Relaxed structures from a DFT study of Cr on Ni's site at the antiphase boundary on (112) in NiAl (Pm-3m)

They can include metastable forms and reference structures, such as a clean host or a free molecule. Learned potentials proposed many of the starting structures, and made any amorphous part.

A guest at one site (Al84CrNi83, net moment 3.6 μB), relaxed in r2SCAN:
168
Lattice="8.1003 0 0 0 9.9208 0 -2.0251 -2.4997 24.6949" pbc="T T T"
Al 2.025 0.763 0.511
Al 6.075 0.834 0.507
Cr 2.025 3.317 0.508
Ni 6.075 3.319 0.514
Al 6.076 5.802 0.511
Al 2.025 5.872 0.508
Ni 2.025 8.278 0.514
Ni 6.075 8.279 0.513
Ni 0.032 1.701 1.661
Ni 4.018 1.702 1.662
Al -0.062 4.177 1.724
Al 4.113 4.178 1.724
Ni -0.009 6.645 1.691
Ni 4.059 6.645 1.691
Al -0.005 9.114 1.684
Al 4.055 9.114 1.684
Ni 6.076 0.044 2.838
Ni 2.026 4.943 2.816
Ni 2.025 -0.002 2.871
Al 2.025 2.466 2.931
Al 6.076 2.5 2.858
Ni 6.076 5.005 2.885
Al 2.026 7.451 2.858
Al 6.075 7.476 2.859
Al -0.004 0.843 4.028
Al 4.054 0.843 4.028
Ni -0.008 3.323 4.043
Ni 4.059 3.323 4.042
Al 0.007 5.81 4.034
Al 4.044 5.811 4.034
Ni 0.008 8.282 4.023
Ni 4.043 8.283 4.023
Ni 2.026 1.665 5.224
Ni 6.076 1.681 5.198
Al 2.026 4.155 5.198
Al 6.076 4.163 5.204
Ni 2.026 6.623 5.191
Ni 6.076 6.646 5.195
Al 2.025 9.11 5.2
Al 6.075 9.123 5.186
Ni 0.002 0.026 6.369
Ni 4.048 0.026 6.37
Al -0.001 2.499 6.38
Al 4.052 2.5 6.379
Ni 0.006 4.989 6.371
Ni 4.045 4.99 6.37
Al 0.002 7.462 6.371
Al 4.049 7.463 6.371
Al 2.025 0.852 7.545
Al 6.075 0.855 7.533
Ni 2.025 3.336 7.523
Ni 6.075 3.34 7.519
Al 2.025 5.816 7.535
Al 6.075 5.818 7.531
Ni 2.025 8.299 7.526
Ni 6.075 8.3 7.51
Al 0 -0.835 8.71
Al 4.051 -0.834 8.71
Ni -0.001 1.657 8.744
Ni 4.051 1.657 8.744
Al 0 4.126 8.711
Al 4.05 4.126 8.71
Ni 0.002 6.618 8.737
Ni 4.048 6.619 8.738
Ni 2.025 0.058 9.83
Ni 6.075 0.056 9.819
Al 2.025 2.57 9.85
Al 6.075 2.569 9.847
Ni 2.025 5.017 9.822
Ni 6.075 5.017 9.816
Al 2.025 7.529 9.85
Al 6.076 7.528 9.842
Al -0.004 0.672 10.995
Al 4.054 0.674 10.997
Al -0.002 5.634 10.992
Al 4.052 5.635 10.993
Ni -0.001 3.14 11.114
Ni 4.051 3.143 11.114
Ni -0.002 8.102 11.111
Ni 4.052 8.103 11.111
Ni 2.024 -0.661 12.273
Ni 6.075 -0.654 12.269
Ni 2.025 4.301 12.269
Ni 6.075 4.307 12.266
Al 2.023 1.808 12.386
Al 6.077 1.814 12.388
Al 2.025 6.769 12.387
Al 6.075 6.775 12.385
Al 0 -0.083 13.535
Al 4.05 -0.085 13.536
Al -0.001 4.878 13.531
Al 4.05 4.876 13.532
Ni 0.001 2.431 13.565
Ni 4.049 2.426 13.559
Ni 0 7.39 13.56
Ni 4.049 7.388 13.561
Ni 2.025 0.827 14.642
Ni 6.075 0.828 14.641
Ni 2.026 5.786 14.641
Ni 6.074 5.789 14.64
Al 2.026 3.319 14.668
Al 6.073 3.321 14.668
Al 2.025 8.278 14.672
Al 6.075 8.28 14.671
Al 0 1.627 15.846
Al 4.05 1.627 15.845
Al 0 6.589 15.843
Al 4.05 6.588 15.849
Ni 0 -0.854 15.862
Ni 4.05 -0.856 15.864
Ni 0 4.105 15.855
Ni 4.049 4.105 15.861
Al 2.025 -0.019 17.006
Al 6.074 -0.019 17.006
Ni 2.026 2.456 17.005
Ni 6.073 2.456 17.005
Al 2.026 4.942 17.006
Al 6.073 4.943 17.005
Ni 2.023 7.415 17.012
Ni 6.077 7.415 17.01
Al -0.001 -1.676 18.184
Al 4.05 -1.677 18.186
Ni 0 0.807 18.175
Ni 4.05 0.804 18.178
Al 0 3.289 18.174
Al 4.05 3.286 18.186
Ni 0 5.764 18.17
Ni 4.049 5.764 18.187
Al 2.026 1.639 19.342
Al 6.074 1.639 19.342
Al 6.077 6.597 19.35
Ni 2.02 -0.84 19.353
Ni 6.08 -0.841 19.353
Ni 2.023 4.123 19.353
Ni 6.077 4.123 19.353
Al 2.023 6.597 19.35
Al 0 -0.013 20.516
Al 4.05 -0.021 20.509
Ni 0 2.476 20.492
Ni 4.05 2.46 20.518
Al 4.05 4.939 20.528
Al 0 4.952 20.513
Ni 0 7.438 20.528
Ni 4.05 7.416 20.52
Al 2.019 -1.676 21.683
Al 6.081 -1.676 21.684
Ni 2.034 0.808 21.67
Ni 6.066 0.808 21.67
Al 2.029 3.292 21.69
Al 6.071 3.292 21.689
Ni 2.017 5.77 21.689
Ni 6.082 5.769 21.689
Ni 4.05 -0.872 22.827
Al 0 1.668 22.782
Ni 0 4.135 22.843
Ni 0 -0.809 22.898
Al 4.05 1.633 22.858
Ni 4.05 4.089 22.875
Al 0 6.602 22.859
Al 4.05 6.578 22.857
Al 2.089 -0.044 23.991
Al 6.011 -0.045 23.991
Al 2.03 4.94 24.031
Al 6.071 4.94 24.031
Ni 2.035 7.409 24.023
Ni 6.066 7.408 24.024
Ni 1.994 2.432 24.054
Ni 6.108 2.431 24.053

A guest at one site (Al84CrNi83, net moment 3.8 μB), relaxed in r2SCAN:
168
Lattice="8.1003 0 0 0 9.9208 0 -2.0251 -2.4997 24.6949" pbc="T T T"
Al 2.025 0.832 0.506
Al 6.075 0.831 0.506
Ni 2.025 3.313 0.509
Ni 6.075 3.312 0.508
Al 2.026 5.793 0.505
Al 6.075 5.792 0.505
Ni 2.026 8.273 0.509
Ni 6.075 8.272 0.509
Ni 4.051 1.65 1.676
Ni 0 1.655 1.673
Al 0 4.134 1.672
Al 4.05 4.131 1.674
Ni 0 6.614 1.671
Ni 4.051 6.611 1.674
Al 0 9.095 1.671
Al 4.05 9.092 1.676
Ni 2.025 -0.005 2.843
Ni 6.076 -0.005 2.843
Al 2.026 2.474 2.84
Al 6.075 2.474 2.84
Ni 2.027 4.956 2.84
Ni 6.074 4.956 2.84
Al 2.027 7.435 2.84
Al 6.074 7.435 2.841
Al 0 0.819 4.006
Al 4.051 0.814 4.013
Ni 0 3.296 4
Ni 4.051 3.289 4.006
Al 0 5.781 4.002
Al 4.051 5.775 4.012
Ni 0 8.258 3.998
Ni 4.05 8.25 4.011
Ni 2.022 1.643 5.177
Ni 6.079 1.643 5.178
Al 2.028 4.125 5.169
Al 6.074 4.125 5.17
Ni 2.026 6.603 5.179
Ni 6.075 6.603 5.18
Al 2.027 9.084 5.173
Al 6.074 9.083 5.174
Ni 0.001 -0.002 6.339
Al 0 2.467 6.347
Al 4.051 2.458 6.349
Ni 0.001 4.959 6.325
Al 0 7.432 6.337
Ni 4.05 -0.02 6.352
Ni 4.051 4.946 6.352
Al 4.05 7.418 6.361
Al 2.02 0.809 7.51
Al 6.081 0.809 7.51
Ni 2.029 3.299 7.484
Ni 6.072 3.298 7.485
Al 2.029 5.775 7.519
Al 6.072 5.774 7.52
Ni 2.018 8.256 7.495
Ni 6.082 8.254 7.495
Al 0.001 4.126 8.635
Al 0 -0.852 8.679
Ni 0.001 1.65 8.741
Ni 4.05 1.59 8.706
Al 4.051 4.084 8.692
Ni 0.001 6.617 8.683
Ni 4.05 6.556 8.745
Al 4.05 9.03 8.691
Ni 2.016 -0.002 9.807
Ni 6.084 -0.005 9.806
Al 2.076 2.49 9.794
Al 6.024 2.487 9.793
Ni 1.989 4.943 9.829
Ni 6.113 4.94 9.829
Al 2.026 7.482 9.831
Al 6.075 7.481 9.83
Al -0.001 0.649 10.992
Al 4.05 0.611 10.974
Al 4.051 5.578 10.987
Al 0 5.792 10.968
Ni 4.051 3.091 11.107
Ni 4.051 8.046 11.103
Ni 0 8.161 11.092
Cr -0.001 3.27 11.165
Ni 2.052 -0.657 12.289
Ni 6.048 -0.655 12.289
Ni 2.07 4.318 12.303
Ni 6.029 4.32 12.305
Al 2.063 1.805 12.397
Al 6.036 1.807 12.397
Al 2.058 6.79 12.406
Al 6.043 6.792 12.406
Al 0 -0.057 13.54
Al 0 4.924 13.53
Ni 0 7.419 13.544
Al 4.05 -0.019 13.561
Ni 0 2.442 13.566
Ni 4.05 2.501 13.597
Al 4.049 4.947 13.584
Ni 4.05 7.466 13.595
Ni 2.021 0.86 14.664
Ni 6.079 0.86 14.664
Al 2.018 3.354 14.689
Al 6.081 3.354 14.689
Ni 2.021 5.828 14.665
Ni 6.079 5.828 14.665
Al 2.018 8.315 14.69
Al 6.082 8.315 14.69
Ni 0 -0.816 15.876
Ni 4.05 -0.815 15.881
Al 0 1.663 15.869
Al 4.05 1.665 15.869
Ni 0 4.145 15.877
Ni 4.049 4.138 15.892
Al -0.001 6.628 15.855
Al 4.05 6.628 15.871
Al 2.024 0.015 17.027
Al 6.076 0.015 17.027
Ni 2.023 2.49 17.031
Ni 6.076 2.49 17.031
Al 2.022 4.976 17.026
Al 6.077 4.976 17.025
Ni 2.022 7.449 17.027
Ni 6.077 7.45 17.027
Al 0 -1.645 18.2
Al 4.05 -1.648 18.201
Ni 0 0.836 18.199
Ni 4.05 0.832 18.197
Al 0 3.317 18.202
Al 4.05 3.312 18.207
Ni 0 5.797 18.197
Ni 4.05 5.79 18.197
Ni 2.025 -0.816 19.37
Ni 6.075 -0.816 19.369
Al 2.025 1.661 19.366
Al 6.075 1.662 19.366
Ni 2.025 4.146 19.371
Ni 6.075 4.146 19.37
Al 2.025 6.622 19.364
Al 6.075 6.622 19.364
Al 0 0.005 20.534
Al 4.05 0.003 20.534
Ni 0 2.486 20.532
Ni 4.05 2.482 20.534
Al 0 4.966 20.534
Al 4.05 4.964 20.535
Ni 0 7.444 20.53
Ni 4.05 7.444 20.532
Al 2.024 -1.654 21.701
Al 6.076 -1.654 21.701
Ni 2.025 0.826 21.703
Ni 6.074 0.827 21.702
Al 2.025 3.306 21.701
Al 6.075 3.307 21.701
Ni 2.025 5.787 21.701
Ni 6.075 5.788 21.7
Ni 0 -0.833 22.865
Ni 4.05 -0.834 22.866
Al 0 1.648 22.868
Al 4.05 1.646 22.869
Ni 0 4.127 22.864
Ni 4.05 4.126 22.865
Al 0 6.608 22.868
Al 4.05 6.607 22.869
Al 2.025 -0.012 24.036
Al 6.076 -0.01 24.034
Ni 2.025 2.468 24.035
Ni 6.075 2.471 24.035
Al 2.025 4.949 24.034
Al 6.076 4.951 24.033
Ni 2.025 7.429 24.036
Ni 6.075 7.431 24.034

A guest at one site (Al84CrNi83, net moment 3.7 μB), relaxed in r2SCAN:
168
Lattice="8.1003 0 0 0 9.9208 0 -2.0251 -2.4997 24.6949" pbc="T T T"
Al 2.025 0.829 0.505
Al 6.076 0.829 0.505
Ni 2.025 3.31 0.506
Ni 6.075 3.309 0.508
Al 2.026 5.79 0.503
Al 6.075 5.789 0.505
Ni 2.025 8.271 0.506
Ni 6.075 8.27 0.507
Ni -0.001 1.651 1.672
Ni 4.051 1.651 1.671
Al -0.001 4.131 1.673
Al 4.051 4.131 1.673
Ni 0.001 6.61 1.671
Ni 4.05 6.61 1.672
Al 0 9.091 1.671
Al 4.051 9.091 1.671
Ni 2.025 -0.006 2.839
Ni 6.076 -0.007 2.842
Al 2.026 2.474 2.837
Al 6.076 2.473 2.843
Ni 2.025 4.954 2.838
Ni 6.075 4.953 2.846
Al 2.025 7.433 2.836
Al 6.076 7.432 2.839
Al 0 0.817 4.007
Al 4.051 0.817 4.007
Ni 0.002 3.292 4.005
Ni 4.049 3.292 4.005
Al 0 5.774 4.008
Al 4.05 5.775 4.008
Ni 0.003 8.251 3.999
Ni 4.047 8.251 3.999
Ni 2.026 1.649 5.171
Ni 6.076 1.642 5.185
Al 2.026 4.125 5.17
Al 6.076 4.12 5.178
Ni 2.025 6.61 5.178
Ni 6.076 6.603 5.178
Al 2.025 9.085 5.168
Al 6.076 9.082 5.168
Ni 0.001 -0.012 6.334
Ni 4.051 -0.012 6.333
Ni 0.006 4.945 6.342
Ni 4.045 4.946 6.342
Al 0.004 7.421 6.343
Al 4.047 7.421 6.342
Al -0.001 2.463 6.358
Al 4.052 2.464 6.358
Al 2.026 0.835 7.483
Al 6.075 0.816 7.511
Ni 2.026 3.31 7.496
Ni 6.076 3.282 7.512
Al 2.025 5.776 7.502
Al 6.076 5.762 7.504
Ni 6.075 8.245 7.483
Ni 2.025 8.287 7.517
Al -0.004 4.089 8.692
Al 4.056 4.089 8.692
Ni -0.011 6.567 8.701
Ni 4.062 6.567 8.7
Al -0.032 9.032 8.663
Al 4.082 9.033 8.662
Ni 0.034 1.599 8.757
Ni 4.018 1.6 8.756
Ni 6.075 -0.038 9.766
Al 6.076 2.515 9.836
Al 2.026 2.616 9.849
Ni 2.026 4.988 9.807
Ni 6.075 4.962 9.796
Al 2.025 7.39 9.794
Al 6.075 7.461 9.826
Cr 2.025 0.005 9.957
Al -0.144 0.701 11.046
Al 4.194 0.702 11.045
Al -0.014 5.641 10.982
Al 4.064 5.642 10.982
Ni -0.02 3.153 11.114
Ni 4.071 3.155 11.115
Ni 0.039 8.146 11.059
Ni 4.011 8.147 11.059
Ni 6.075 -0.605 12.288
Ni 2.025 4.309 12.273
Ni 6.076 4.378 12.27
Ni 2.024 -0.671 12.364
Al 2.025 1.797 12.369
Al 6.075 1.909 12.449
Al 2.025 6.786 12.384
Al 6.076 6.829 12.396
Al 0.002 4.914 13.539
Al 4.048 4.913 13.539
Al -0.003 -0.04 13.578
Al 4.052 -0.04 13.577
Ni 0.015 2.464 13.585
Ni 4.035 2.464 13.585
Ni 0.005 7.438 13.554
Ni 4.045 7.436 13.552
Ni 2.025 5.817 14.645
Ni 6.075 5.83 14.645
Ni 2.025 0.862 14.672
Ni 6.074 0.867 14.675
Al 2.024 3.349 14.677
Al 6.075 3.365 14.697
Al 2.025 8.301 14.707
Al 6.075 8.314 14.689
Ni -0.002 -0.82 15.892
Ni 4.052 -0.82 15.892
Al 0 1.665 15.871
Al 4.05 1.665 15.871
Ni 0.001 4.142 15.873
Ni 4.048 4.141 15.873
Al 0 6.624 15.851
Al 4.05 6.625 15.851
Al 2.025 0.011 17.031
Al 6.075 0.013 17.031
Ni 2.025 2.485 17.025
Ni 6.075 2.489 17.033
Al 2.025 4.973 17.016
Al 6.075 4.976 17.016
Ni 2.025 7.443 17.028
Ni 6.075 7.447 17.025
Al 0 -1.651 18.204
Al 4.049 -1.651 18.204
Ni -0.001 0.832 18.201
Ni 4.05 0.832 18.201
Al 0 3.313 18.199
Al 4.049 3.313 18.199
Ni 0 5.791 18.187
Ni 4.048 5.791 18.187
Ni 2.025 -0.816 19.374
Ni 6.075 -0.817 19.372
Al 2.025 1.661 19.364
Al 6.075 1.661 19.366
Ni 2.025 4.143 19.364
Ni 6.075 4.146 19.364
Al 2.025 6.62 19.363
Al 6.075 6.62 19.361
Al 0 0.003 20.535
Al 4.05 0.002 20.535
Ni 0 2.483 20.529
Ni 4.05 2.482 20.529
Al 0 4.964 20.53
Al 4.049 4.964 20.53
Ni 0 7.442 20.532
Ni 4.05 7.442 20.533
Al 2.025 -1.656 21.701
Al 6.075 -1.656 21.701
Ni 2.025 0.825 21.701
Ni 6.075 0.825 21.701
Al 2.025 3.306 21.698
Al 6.075 3.305 21.698
Ni 2.025 5.787 21.7
Ni 6.075 5.785 21.698
Ni 0 -0.834 22.867
Ni 4.05 -0.836 22.866
Al 0 1.647 22.867
Al 4.05 1.646 22.867
Ni 0 4.125 22.862
Ni 4.05 4.125 22.863
Al 0 6.605 22.867
Al 4.05 6.605 22.868
Al 2.026 -0.012 24.033
Al 6.075 -0.012 24.034
Ni 2.026 2.468 24.032
Ni 6.075 2.468 24.033
Al 2.025 4.948 24.033
Al 6.075 4.948 24.032
Ni 2.025 7.429 24.034
Ni 6.075 7.428 24.033

A guest at one site (Al84CrNi83, net moment 3.6 μB), relaxed in r2SCAN:
168
Lattice="8.1003 0 0 0 9.9208 0 -2.0251 -2.4997 24.6949" pbc="T T T"
Al 2.025 0.835 0.504
Al 6.075 0.835 0.503
Ni 2.026 3.317 0.502
Ni 6.074 3.318 0.502
Al 2.027 5.797 0.504
Al 6.074 5.797 0.503
Ni 2.023 8.276 0.509
Ni 6.077 8.276 0.509
Ni 0 1.663 1.67
Ni 4.05 1.662 1.67
Al 0 4.146 1.663
Al 4.05 4.145 1.672
Ni 0 6.621 1.665
Ni 4.05 6.624 1.682
Al 0 9.102 1.674
Al 4.05 9.102 1.673
Ni 2.02 0.01 2.842
Ni 6.081 0.009 2.843
Al 2.027 2.492 2.833
Al 6.074 2.492 2.833
Ni 2.024 4.972 2.843
Ni 6.077 4.972 2.842
Al 2.022 7.45 2.844
Al 6.079 7.449 2.844
Al 0 0.839 4.01
Al 4.05 0.834 3.998
Ni 0 3.321 3.983
Ni 4.051 3.314 4.004
Al 0 5.804 4.007
Al 4.051 5.794 4.02
Ni 0 8.291 4.025
Ni 4.05 8.267 4.007
Ni 2.035 1.669 5.16
Ni 6.066 1.669 5.16
Al 2.029 4.152 5.179
Al 6.073 4.151 5.179
Ni 2.018 6.631 5.184
Ni 6.083 6.63 5.184
Al 2.02 9.105 5.173
Al 6.081 9.105 5.173
Ni 4.05 -0.004 6.313
Al 0 2.523 6.288
Ni 0 5 6.34
Ni 0 0.048 6.396
Al 4.05 2.496 6.354
Ni 4.051 4.958 6.368
Al 4.051 7.441 6.356
Al 0.001 7.46 6.365
Al 2.091 0.83 7.479
Al 6.01 0.829 7.479
Ni 1.999 3.305 7.53
Ni 6.103 3.304 7.53
Al 2.028 5.813 7.521
Al 6.072 5.812 7.522
Ni 2.035 8.284 7.504
Ni 6.067 8.283 7.505
Al 4.05 -0.823 8.7
Cr 0 1.658 8.728
Ni 4.05 1.684 8.741
Al 4.05 4.15 8.701
Al 0 4.197 8.698
Ni 4.05 6.633 8.735
Al 0 9.024 8.719
Ni 0 6.62 8.753
Ni 2.004 0.113 9.792
Ni 6.097 0.111 9.791
Ni 2.032 5.07 9.822
Ni 6.067 5.069 9.823
Al 2.085 2.634 9.893
Al 6.016 2.633 9.893
Al 2.033 7.558 9.853
Al 6.068 7.557 9.853
Al 4.051 0.682 10.989
Al 0 5.59 11.012
Al 4.049 5.652 10.999
Al 0 0.59 11.062
Ni 0 3.08 11.076
Ni 0 8.031 11.142
Ni 4.051 8.126 11.111
Ni 4.051 3.157 11.172
Ni 2.014 -0.666 12.265
Ni 6.087 -0.666 12.265
Ni 2.003 4.292 12.269
Ni 6.098 4.291 12.269
Al 2.023 1.799 12.403
Al 6.078 1.799 12.403
Al 2.011 6.761 12.39
Al 6.088 6.761 12.39
Al 4.05 -0.089 13.532
Al 4.05 4.866 13.529
Al 0 -0.08 13.577
Ni 0 2.44 13.569
Ni 4.05 2.421 13.585
Al -0.001 4.885 13.559
Ni -0.001 7.402 13.587
Ni 4.05 7.38 13.551
Ni 2.031 5.786 14.648
Ni 6.068 5.787 14.65
Ni 2.032 0.824 14.658
Ni 6.068 0.824 14.658
Al 2.024 3.318 14.682
Al 6.076 3.318 14.682
Al 2.03 8.276 14.679
Al 6.07 8.276 14.679
Al 4.049 6.59 15.85
Ni -0.001 -0.861 15.88
Ni 4.05 -0.853 15.867
Al 0 1.628 15.858
Al 4.05 1.628 15.863
Ni 0 4.102 15.877
Ni 4.05 4.108 15.868
Al 0 6.585 15.86
Al 2.025 -0.019 17.02
Al 6.074 -0.019 17.02
Ni 2.025 2.457 17.023
Ni 6.075 2.457 17.023
Al 2.026 4.943 17.016
Al 6.074 4.943 17.016
Ni 2.026 7.416 17.02
Ni 6.073 7.415 17.018
Al -0.001 -1.675 18.198
Al 4.05 -1.67 18.194
Ni -0.001 0.806 18.19
Ni 4.05 0.81 18.191
Al 0 3.286 18.197
Al 4.05 3.291 18.194
Ni 0 5.764 18.189
Ni 4.05 5.772 18.186
Ni 2.025 -0.835 19.367
Ni 6.074 -0.834 19.367
Al 2.025 1.642 19.359
Al 6.075 1.642 19.36
Ni 2.025 4.126 19.364
Ni 6.075 4.126 19.364
Al 2.025 6.602 19.359
Al 6.075 6.602 19.358
Al -0.001 -0.011 20.529
Al 4.05 -0.01 20.529
Ni 0 2.468 20.529
Ni 4.05 2.471 20.526
Al 0 4.95 20.529
Al 4.049 4.951 20.527
Ni 0 7.428 20.529
Ni 4.05 7.43 20.526
Al 2.025 -1.665 21.698
Al 6.075 -1.665 21.697
Ni 2.024 0.815 21.695
Ni 6.075 0.818 21.701
Al 2.025 3.296 21.696
Al 6.075 3.297 21.695
Ni 2.025 5.777 21.698
Ni 6.075 5.777 21.696
Ni 0 -0.84 22.861
Ni 4.051 -0.839 22.86
Al 0.002 1.641 22.864
Al 4.048 1.642 22.863
Ni 0.001 4.12 22.861
Ni 4.05 4.121 22.86
Al 0 6.601 22.866
Al 4.05 6.602 22.866
Al 2.025 -0.012 24.031
Al 6.075 -0.013 24.031
Ni 2.025 2.469 24.031
Ni 6.075 2.466 24.025
Al 2.025 4.949 24.035
Al 6.075 4.949 24.03
Ni 2.025 7.429 24.033
Ni 6.075 7.43 24.032

A guest at one site (Al84CrNi83, net moment 3.5 μB), relaxed in r2SCAN:
168
Lattice="8.1003 0 0 0 9.9208 0 -2.0251 -2.4997 24.6949" pbc="T T T"
Al 2.02 0.849 0.514
Al 6.08 0.848 0.514
Ni 2.057 3.358 0.495
Ni 6.042 3.358 0.496
Ni 2.015 8.302 0.526
Ni 6.084 8.302 0.526
Al 1.963 5.833 0.554
Al 6.138 5.833 0.554
Ni 4.051 6.596 1.646
Ni 0 1.697 1.667
Ni 4.051 1.652 1.699
Al 0 4.154 1.688
Ni 0.001 6.657 1.714
Al 0 9.13 1.69
Al 4.05 9.105 1.688
Al 4.05 4.121 1.764
Ni 2.033 0.019 2.86
Ni 6.068 0.02 2.86
Al 2.021 2.496 2.856
Al 6.079 2.496 2.856
Ni 2.016 4.981 2.878
Ni 6.084 4.981 2.878
Al 2.032 7.464 2.863
Al 6.07 7.464 2.863
Al 0 0.85 4.02
Al 4.05 0.837 4.036
Ni 0 3.324 4.021
Ni 4.05 3.308 4.049
Al 0 5.811 4.039
Al 4.05 5.802 4.033
Ni 0 8.289 4.02
Ni 4.051 8.267 4.014
Ni 2.027 1.676 5.2
Ni 6.074 1.676 5.2
Al 2.024 4.155 5.2
Al 6.077 4.156 5.2
Ni 2.031 6.639 5.201
Ni 6.071 6.639 5.2
Al 2.028 9.118 5.192
Al 6.074 9.118 5.192
Ni 0 0.028 6.359
Ni 4.051 0.028 6.378
Al 0 2.501 6.37
Al 4.05 2.497 6.382
Ni 0 4.989 6.369
Ni 4.051 4.986 6.373
Al 0 7.463 6.37
Al 4.051 7.462 6.372
Al 2.023 0.853 7.533
Al 6.078 0.854 7.533
Ni 2.024 3.336 7.522
Ni 6.077 3.337 7.521
Al 2.025 5.815 7.534
Al 6.076 5.816 7.533
Ni 2.027 8.298 7.515
Ni 6.074 8.299 7.516
Al 0 -0.835 8.705
Al 4.051 -0.838 8.711
Ni 0 1.658 8.738
Ni 4.05 1.655 8.742
Al 0 4.126 8.709
Al 4.051 4.124 8.711
Ni 0 6.617 8.736
Ni 4.05 6.615 8.738
Ni 2.024 0.053 9.819
Ni 6.076 0.055 9.819
Al 2.024 2.565 9.846
Al 6.077 2.568 9.848
Ni 2.025 5.013 9.819
Ni 6.075 5.017 9.819
Al 2.025 7.526 9.843
Al 6.076 7.528 9.844
Al 0.001 0.673 10.993
Al 4.05 0.67 10.994
Al 0 5.635 10.991
Al 4.05 5.632 10.992
Ni 0.002 3.142 11.112
Ni 4.049 3.138 11.108
Ni 0.002 8.102 11.109
Ni 4.049 8.099 11.108
Ni 2.026 -0.657 12.268
Ni 6.074 -0.661 12.268
Ni 2.026 4.304 12.269
Ni 6.073 4.299 12.265
Al 2.026 1.81 12.385
Al 6.075 1.807 12.386
Al 2.026 6.772 12.383
Al 6.075 6.768 12.384
Al -0.001 -0.087 13.532
Al 4.05 -0.084 13.534
Al -0.002 4.874 13.529
Al 4.051 4.876 13.531
Ni 0 2.425 13.558
Ni 4.051 2.428 13.558
Ni -0.001 7.386 13.558
Ni 4.051 7.389 13.558
Ni 2.025 0.827 14.639
Ni 6.075 0.824 14.641
Ni 2.025 5.786 14.635
Ni 6.075 5.784 14.639
Al 2.025 3.318 14.666
Al 6.075 3.316 14.668
Al 2.025 8.279 14.666
Al 6.075 8.276 14.672
Al -0.001 1.626 15.844
Al 4.051 1.627 15.843
Al -0.003 6.587 15.844
Al 4.053 6.588 15.844
Ni 0.001 -0.858 15.861
Ni 4.049 -0.857 15.861
Ni -0.002 4.105 15.856
Ni 4.051 4.105 15.855
Al 2.025 -0.02 17.004
Al 6.075 -0.022 17.007
Ni 2.025 2.456 17.003
Ni 6.075 2.452 17.007
Al 2.025 4.944 16.994
Al 6.075 4.941 17.007
Ni 2.024 7.414 16.998
Ni 6.075 7.413 17.018
Al 0.002 -1.677 18.185
Al 4.048 -1.676 18.185
Ni 0.005 0.803 18.177
Ni 4.045 0.803 18.176
Al -0.002 3.286 18.177
Al 4.052 3.286 18.177
Ni 0.001 5.766 18.177
Ni 4.049 5.766 18.177
Al 2.025 1.639 19.344
Al 6.075 1.631 19.338
Ni 2.025 4.134 19.328
Al 2.025 6.605 19.341
Ni 2.025 -0.826 19.363
Ni 6.075 -0.848 19.357
Ni 6.075 4.117 19.356
Al 6.075 6.592 19.357
Al 0.006 -0.022 20.514
Al 4.044 -0.022 20.514
Ni -0.009 2.461 20.499
Ni 4.059 2.461 20.499
Al -0.004 4.945 20.52
Al 4.054 4.946 20.52
Ni 0.007 7.422 20.517
Ni 4.043 7.422 20.517
Al 2.025 3.321 21.613
Al 2.025 -1.664 21.689
Al 6.075 -1.689 21.687
Ni 2.025 0.845 21.731
Ni 6.075 0.784 21.663
Al 6.075 3.288 21.688
Ni 6.075 5.745 21.71
Ni 2.025 5.79 21.677
Al -0.063 1.608 22.823
Al 4.112 1.609 22.823
Ni -0.009 -0.86 22.851
Ni 4.06 -0.86 22.851
Ni 0.033 4.083 22.88
Ni 4.018 4.084 22.881
Al -0.005 6.593 22.863
Al 4.055 6.593 22.863
Al 2.025 -0.083 24.036
Al 6.075 -0.013 24.034
Cr 2.025 2.471 24.036
Ni 6.075 2.471 24.036
Al 2.025 5.025 24.035
Al 6.075 4.955 24.038
Ni 2.025 7.431 24.036
Ni 6.075 7.431 24.036
